Relaxed surfaces of NiPt (Pmma)

Miller indices refer to the conventional cell with roughly a = 8.6 Å, b = 2.7 Å, c = 4.5 Å. A slab's termination, or an adsorbate's site, needn't be the most stable one. Unless it was free, the lattice is the bulk crystal's, which may come from another functional.

A (100) slab (8 Ni and 8 Pt atoms, net moment 10.9 μB), relaxed in r2SCAN with the first 8 atoms held:
16
Lattice="2.7119 0 0 0 4.495 0 0 0 29.3313" pbc="T T F"
Ni 0 1.612 11.428
Pt 1.356 3.909 11.428
Ni 0 0 13.586
Pt 1.356 2.248 13.586
Pt 1.356 0.586 15.745
Ni 0 2.883 15.745
Ni 0 0 17.904
Pt 1.356 2.248 17.904
Pt 1.356 0.569 7.138
Ni 0 2.866 7.128
Ni 0 0.013 9.265
Pt 1.356 2.262 9.274
Ni 0 1.661 20.06
Pt 1.356 3.919 20.054
Pt 1.356 1.985 22.199
Ni 0 4.267 22.24

A (001) slab (12 Ni and 12 Pt atoms, net moment 16.3 μB), relaxed in r2SCAN with the first 8 atoms held:
24
Lattice="2.7119 0 0 0 8.635 0 0 0 26.6788" pbc="T T F"
Pt 1.356 6.476 11.605
Ni 0 0 12.191
Ni 0 4.318 12.191
Pt 1.356 2.159 12.777
Ni 0 6.476 13.803
Pt 1.356 0 14.439
Pt 1.356 4.318 14.439
Ni 0 2.159 15.074
Pt 1.356 6.476 7.202
Ni 0 4.326 7.707
Ni 0 8.627 7.707
Pt 1.356 2.159 8.268
Ni 0 6.476 9.323
Pt 1.356 0.011 9.952
Pt 1.356 4.306 9.952
Ni 0 2.159 10.566
Pt 1.356 6.476 16.13
Ni 0 4.323 16.683
Ni 0 8.63 16.683
Pt 1.356 2.159 17.235
Ni 0 6.476 18.375
Pt 1.356 4.345 18.918
Pt 1.356 8.608 18.918
Ni 0 2.159 19.422

A (011) slab (20 Ni and 20 Pt atoms, net moment 26.9 μB), relaxed in r2SCAN:
40
Lattice="5.2497 0 0 0 8.635 0 0 0 25.2247" pbc="T T F"
Ni 2.445 6.476 7.348
Pt 5.051 6.476 7.282
Pt 1.211 0.011 7.969
Pt 1.211 4.306 7.969
Ni 3.789 4.324 8.007
Ni 3.789 8.629 8.007
Pt 2.612 2.159 8.717
Ni 5.154 2.159 8.763
Ni 1.035 6.476 9.518
Pt 3.643 6.476 9.537
Ni 2.43 0.027 10.282
Pt 5.052 0.033 10.295
Ni 2.43 4.29 10.282
Pt 5.052 4.285 10.295
Pt 1.223 2.159 11.131
Ni 3.762 2.159 11.071
Pt 2.245 6.476 11.785
Ni 4.938 6.476 11.834
Ni 1.047 0 12.612
Pt 3.672 0 12.612
Ni 1.047 4.318 12.612
Pt 3.672 4.318 12.612
Ni 2.406 2.159 13.39
Pt 5.098 2.159 13.439
Pt 0.871 6.476 14.094
Ni 3.581 6.476 14.154
Ni 4.913 4.345 14.943
Pt 2.292 4.35 14.929
Pt 2.292 8.602 14.929
Ni 4.913 8.608 14.943
Ni 1.059 2.159 15.707
Pt 3.701 2.159 15.688
Ni 2.189 6.476 16.462
Pt 4.731 6.476 16.507
Ni 3.555 0.006 17.218
Ni 3.555 4.311 17.218
Pt 0.883 4.329 17.256
Pt 0.883 8.624 17.256
Pt 2.292 2.159 17.943
Ni 4.898 2.159 17.877

A (211) slab (24 Ni and 24 Pt atoms, net moment 32.3 μB), relaxed in r2SCAN:
48
Lattice="5.2497 0 0 -2.4479 9.8046 0 0 0 25.0232" pbc="T T F"
Ni 1.326 1.532 7.195
Pt 4.035 1.509 7.188
Ni -0.028 3.791 7.39
Pt 2.631 3.788 7.388
Pt -1.265 8.703 7.428
Ni 1.357 8.688 7.492
Ni -1.373 6.034 7.688
Pt 1.213 6.062 7.66
Ni -0.04 0.39 9.159
Pt 2.63 0.365 9.188
Pt 1.204 2.692 9.448
Ni 3.825 2.689 9.435
Ni -0.018 7.584 9.417
Pt 2.616 7.573 9.414
Pt -0.226 5.014 9.715
Ni 2.437 4.98 9.723
Pt -1.222 9.092 11.221
Ni 1.36 9.095 11.199
Pt -0.2 1.599 11.464
Ni 2.432 1.603 11.505
Ni -1.409 6.5 11.497
Pt 1.222 6.497 11.474
Pt 3.649 3.91 11.748
Ni 1.067 3.887 11.797
Ni -0.02 8.023 13.226
Pt 2.648 8.001 13.275
Ni 1.062 0.503 13.518
Pt -0.175 5.414 13.549
Ni 2.456 5.41 13.526
Pt 3.695 0.507 13.559
Ni -0.313 2.815 13.824
Pt 2.269 2.819 13.802
Ni -1.39 6.93 15.3
Pt 1.273 6.896 15.308
Ni 1.065 4.326 15.606
Pt 3.681 4.337 15.609
Pt -0.157 9.218 15.576
Ni 2.472 9.221 15.588
Pt 0.865 1.74 15.835
Ni 3.535 1.715 15.864
Ni 2.42 5.876 17.335
Pt -0.166 5.848 17.363
Ni -0.31 3.223 17.531
Pt 2.312 3.207 17.595
Pt -1.584 8.122 17.636
Ni 1.075 8.119 17.633
Ni 2.169 0.574 17.828
Pt 4.709 0.596 17.835
